Relaxed structures: P21/m TiS3(001) on P4/nmm AgLaOS(102)

6 cells of TiS3(001) on 2 of AgLaOS(102), with [1-20] along [010]; the film is strained by +1.0% and −4.5% in the plane and +1.3% along its normal. The learned potential PET-MAD placed the film on the substrate, for up to three pairs of terminations. DFT then relaxed up to 6 Å on each side of the interface, with the rest of the substrate held and the rest of the film rigid, and the same atoms of each slab alone.

The interface (24 Ag, 24 La, 24 O, 132 S and 36 Ti atoms), relaxed in r2SCAN+rVV10:
240
Lattice="8.1043 0 0 0 12.118 0 0 0 56" pbc="T T F"
O 0.002 4.626 6.756
O 4.054 4.626 6.756
S 0.002 1.232 7.02
S 4.054 1.232 7.02
Ag 0.003 10.714 7.051
Ag 4.055 10.714 7.051
La 2.024 3.716 7.49
La 6.076 3.716 7.49
La 0 6.855 7.489
La 4.052 6.855 7.489
S 2.029 9.266 7.612
S 6.081 9.266 7.612
Ag 2.027 0.139 8.203
Ag 6.08 0.139 8.203
O 2.026 5.942 8.24
O 6.078 5.942 8.24
Ag -0.001 1.325 9.711
Ag 4.051 1.325 9.711
O 0.001 7.306 9.745
O 4.053 7.306 9.745
S 0.005 3.929 10.054
S 4.057 3.929 10.054
La 4.05 9.608 10.383
La 8.102 9.608 10.383
La 2.025 6.397 10.591
La 6.077 6.397 10.591
S 2.028 12.057 10.865
S 6.08 12.057 10.865
Ag 2.025 2.601 11.227
Ag 6.077 2.601 11.227
O 2.026 8.682 11.199
O 6.078 8.682 11.199
Ag 0 3.988 12.709
Ag 4.052 3.988 12.709
O 0 10.047 12.709
O 4.052 10.047 12.709
S 0 6.635 13.053
S 4.052 6.635 13.053
La 0 0.2 13.392
La 4.052 0.2 13.392
La 2.026 9.132 13.533
La 6.078 9.132 13.533
S 2.026 2.696 13.871
S 6.078 2.696 13.871
Ag 2.026 5.343 14.216
Ag 6.078 5.343 14.216
O 2.026 11.402 14.216
O 6.078 11.402 14.216
O 0 0.639 15.722
O 4.052 0.639 15.722
Ag 0 6.698 15.722
Ag 4.052 6.698 15.722
S 0 9.345 16.066
S 4.052 9.345 16.066
La 0 2.909 16.404
La 4.052 2.909 16.404
La 2.026 11.842 16.545
La 6.078 11.842 16.545
S 2.026 5.406 16.884
S 6.078 5.406 16.884
O 2.026 1.994 17.228
O 6.078 1.994 17.228
Ag 2.026 8.053 17.228
Ag 6.078 8.053 17.228
O 0.001 3.344 18.737
O 4.052 3.345 18.735
Ag 0.01 9.444 18.79
Ag 4.041 9.44 18.788
S 0 12.054 19.055
S 4.048 12.054 19.053
La 0.002 5.62 19.377
La 4.052 5.621 19.378
La 2.028 2.413 19.566
La 6.078 2.412 19.567
S 2.027 8.091 19.862
S 6.08 8.085 19.855
O 2.027 4.702 20.227
O 6.08 4.704 20.22
Ag 6.07 10.874 20.244
Ag 2.029 10.902 20.284
O 0.003 6.045 21.738
O 4.055 6.045 21.738
Ag 4.092 12.05 22.013
Ag 8.054 12.08 21.987
S 4.034 2.645 22.19
S 8.091 2.649 22.208
La 0.005 8.326 22.402
La 4.064 8.323 22.41
La 2.031 5.179 22.506
La 6.083 5.176 22.497
S 6.082 10.694 22.792
S 2.009 10.756 22.819
O 2.042 7.416 23.119
O 6.091 7.411 23.126
Ag 2.036 1.408 23.169
Ag 6.067 1.523 23.244
S 5.885 0.705 25.732
S 1.605 1.243 25.737
S 3.165 4.744 25.698
S 6.992 5.284 25.702
S 0.452 8.745 25.717
S 4.268 9.293 25.709
S 0.36 2.85 25.967
S 4.382 3.12 25.957
S 5.759 6.883 26.029
S 1.673 7.143 26.024
S 3.08 10.929 25.965
S 7.089 11.195 25.956
Ti 7.777 0.952 27.36
Ti 2.367 2.98 27.37
Ti 5.079 4.995 27.379
Ti 7.78 7.026 27.395
Ti 2.375 9.05 27.357
Ti 5.08 11.049 27.36
S 3.728 0.96 28.285
S 6.427 2.978 28.296
S 1.023 4.998 28.291
S 3.726 7.018 28.3
S 6.428 9.039 28.291
S 1.025 11.059 28.292
S 1.034 1.957 29.149
S 3.716 4.003 29.149
S 3.736 10.033 29.146
S 6.419 12.079 29.148
S 6.434 5.983 29.161
S 1.02 8.049 29.159
Ti 5.076 1.968 30.08
Ti 7.778 3.987 30.08
Ti 2.375 6.007 30.08
Ti 5.076 8.027 30.08
Ti 7.778 10.046 30.08
Ti 2.375 12.066 30.08
S 4.318 0.132 31.589
S 3.14 1.787 31.593
S 7.019 2.152 31.589
S 5.841 3.806 31.593
S 1.617 4.171 31.589
S 0.438 5.826 31.593
S 4.318 6.191 31.589
S 3.14 7.846 31.593
S 7.019 8.211 31.589
S 5.841 9.865 31.593
S 1.617 10.23 31.589
S 0.438 11.885 31.593
S 6.398 0.045 34.684
S 5.224 1.701 34.704
S 0.996 2.065 34.684
S 7.926 3.721 34.704
S 3.697 4.085 34.684
S 2.523 5.741 34.704
S 6.398 6.104 34.684
S 5.224 7.76 34.704
S 0.996 8.124 34.684
S 7.926 9.78 34.704
S 3.697 10.144 34.684
S 2.523 11.8 34.704
Ti 7.165 1.878 36.206
Ti 1.762 3.898 36.206
Ti 4.464 5.918 36.206
Ti 7.165 7.937 36.206
Ti 1.762 9.957 36.206
Ti 4.464 11.977 36.206
S 3.111 1.877 37.137
S 5.812 3.897 37.137
S 0.409 5.916 37.137
S 3.111 7.936 37.137
S 5.812 9.956 37.137
S 0.409 11.976 37.137
S 5.812 0.868 37.996
S 0.409 2.888 37.996
S 3.111 4.907 37.996
S 5.812 6.927 37.996
S 0.409 8.946 37.996
S 3.111 10.966 37.996
Ti 1.759 0.869 38.928
Ti 4.46 2.888 38.928
Ti 7.162 4.908 38.928
Ti 1.759 6.928 38.928
Ti 4.46 8.947 38.928
Ti 7.162 10.967 38.928
S 7.927 0.688 40.441
S 3.702 1.053 40.436
S 2.524 2.707 40.441
S 6.404 3.072 40.436
S 5.225 4.727 40.441
S 1.001 5.092 40.436
S 7.927 6.747 40.441
S 3.702 7.112 40.436
S 2.524 8.766 40.441
S 6.404 9.131 40.436
S 5.225 10.786 40.441
S 1.001 11.151 40.436
S 5.783 0.966 43.531
S 0.38 2.986 43.531
S 3.081 5.005 43.531
S 5.783 7.025 43.531
S 0.38 9.045 43.531
S 3.081 11.064 43.531
S 1.907 0.602 43.552
S 4.609 2.622 43.552
S 7.31 4.642 43.552
S 1.907 6.661 43.552
S 4.609 8.681 43.552
S 7.31 10.701 43.552
Ti 3.848 0.779 45.053
Ti 6.549 2.799 45.053
Ti 1.147 4.819 45.053
Ti 3.848 6.838 45.053
Ti 6.549 8.858 45.053
Ti 1.147 10.878 45.053
S 7.9 0.777 45.979
S 2.497 2.797 45.979
S 5.198 4.817 45.979
S 7.9 6.837 45.979
S 2.497 8.856 45.979
S 5.198 10.876 45.979
S 5.198 1.787 46.827
S 7.9 3.807 46.827
S 2.497 5.826 46.827
S 5.198 7.846 46.827
S 7.9 9.866 46.827
S 2.497 11.885 46.827
Ti 1.144 1.789 47.759
Ti 3.845 3.808 47.759
Ti 6.547 5.828 47.759
Ti 1.144 7.848 47.759
Ti 3.845 9.867 47.759
Ti 6.547 11.887 47.759
S 7.289 1.595 49.259
S 3.102 1.99 49.27
S 1.887 3.614 49.259
S 5.803 4.01 49.27
S 4.588 5.634 49.259
S 0.4 6.03 49.27
S 7.289 7.654 49.259
S 3.102 8.049 49.27
S 1.887 9.673 49.259
S 5.803 10.069 49.27
S 4.588 11.693 49.259
S 0.4 12.089 49.27

The strained slab of P21/m TiS3(001) alone (108 S and 36 Ti atoms), relaxed in r2SCAN+rVV10:
144
Lattice="8.1043 0 0 0 12.118 0 0 0 38.4" pbc="T T F"
S 5.795 0.731 7.499
S 1.656 1.157 7.492
S 0.393 2.751 7.499
S 4.357 3.177 7.492
S 3.094 4.771 7.498
S 7.058 5.197 7.492
S 5.795 6.791 7.499
S 1.656 7.217 7.492
S 0.393 8.81 7.499
S 4.357 9.236 7.492
S 3.094 10.83 7.499
S 7.058 11.256 7.492
Ti 7.779 0.942 9.005
Ti 2.377 2.962 9.005
Ti 5.078 4.981 9.005
Ti 7.779 7.001 9.005
Ti 2.377 9.021 9.005
Ti 5.078 11.04 9.005
S 3.727 0.943 9.932
S 6.428 2.962 9.932
S 1.026 4.982 9.932
S 3.727 7.002 9.932
S 6.429 9.021 9.932
S 1.026 11.041 9.932
S 1.026 1.952 10.789
S 3.727 3.972 10.789
S 6.429 5.991 10.789
S 1.026 8.011 10.789
S 3.727 10.03 10.79
S 6.429 12.05 10.789
Ti 5.077 1.952 11.715
Ti 7.778 3.971 11.715
Ti 2.376 5.991 11.715
Ti 5.077 8.011 11.715
Ti 7.778 10.03 11.715
Ti 2.376 12.05 11.715
S 4.319 0.116 13.223
S 3.14 1.771 13.228
S 7.02 2.136 13.223
S 5.842 3.79 13.228
S 1.617 4.155 13.223
S 0.439 5.81 13.228
S 4.319 6.175 13.223
S 3.14 7.83 13.228
S 7.02 8.195 13.223
S 5.842 9.849 13.228
S 1.617 10.214 13.223
S 0.439 11.869 13.228
S 6.399 0.029 16.318
S 5.225 1.685 16.338
S 0.996 2.049 16.318
S 7.926 3.705 16.338
S 3.698 4.069 16.318
S 2.524 5.724 16.338
S 6.399 6.088 16.318
S 5.225 7.744 16.338
S 0.996 8.108 16.318
S 7.926 9.764 16.338
S 3.698 10.128 16.318
S 2.524 11.783 16.338
Ti 7.166 1.862 17.84
Ti 1.763 3.882 17.84
Ti 4.464 5.902 17.84
Ti 7.166 7.921 17.84
Ti 1.763 9.941 17.84
Ti 4.464 11.961 17.84
S 3.111 1.861 18.771
S 5.813 3.881 18.771
S 0.41 5.9 18.771
S 3.111 7.92 18.771
S 5.813 9.94 18.771
S 0.41 11.959 18.771
S 5.813 0.852 19.63
S 0.41 2.871 19.63
S 3.111 4.891 19.63
S 5.813 6.911 19.63
S 0.41 8.93 19.63
S 3.111 10.95 19.63
Ti 1.76 0.852 20.562
Ti 4.461 2.872 20.562
Ti 7.163 4.892 20.562
Ti 1.76 6.912 20.562
Ti 4.461 8.931 20.562
Ti 7.163 10.951 20.562
S 7.928 0.672 22.076
S 3.703 1.037 22.071
S 2.525 2.691 22.076
S 6.404 3.056 22.071
S 5.226 4.711 22.076
S 1.002 5.076 22.071
S 7.928 6.731 22.076
S 3.703 7.096 22.071
S 2.525 8.75 22.076
S 6.404 9.115 22.071
S 5.226 10.77 22.076
S 1.002 11.135 22.071
S 1.908 0.586 25.186
S 5.784 0.95 25.166
S 4.609 2.606 25.186
S 0.381 2.97 25.166
S 7.311 4.625 25.186
S 3.082 4.989 25.166
S 1.908 6.645 25.186
S 5.784 7.009 25.166
S 4.609 8.665 25.186
S 0.381 9.029 25.166
S 7.311 10.684 25.186
S 3.082 11.048 25.166
Ti 3.849 0.763 26.688
Ti 6.55 2.783 26.688
Ti 1.147 4.803 26.688
Ti 3.849 6.822 26.688
Ti 6.55 8.842 26.688
Ti 1.147 10.862 26.688
S 7.9 0.761 27.613
S 2.498 2.781 27.613
S 5.199 4.801 27.613
S 7.9 6.82 27.613
S 2.498 8.84 27.613
S 5.199 10.86 27.613
S 5.199 1.771 28.462
S 7.901 3.791 28.462
S 2.498 5.81 28.462
S 5.199 7.83 28.462
S 7.901 9.849 28.462
S 2.498 11.869 28.462
Ti 1.145 1.773 29.394
Ti 3.846 3.792 29.394
Ti 6.548 5.812 29.394
Ti 1.145 7.832 29.394
Ti 3.846 9.851 29.394
Ti 6.548 11.871 29.394
S 7.29 1.579 30.894
S 3.102 1.974 30.904
S 1.887 3.598 30.894
S 5.804 3.994 30.904
S 4.589 5.618 30.894
S 0.401 6.014 30.904
S 7.29 7.638 30.894
S 3.102 8.033 30.904
S 1.887 9.657 30.894
S 5.804 10.053 30.904
S 4.589 11.677 30.894
S 0.401 12.073 30.904
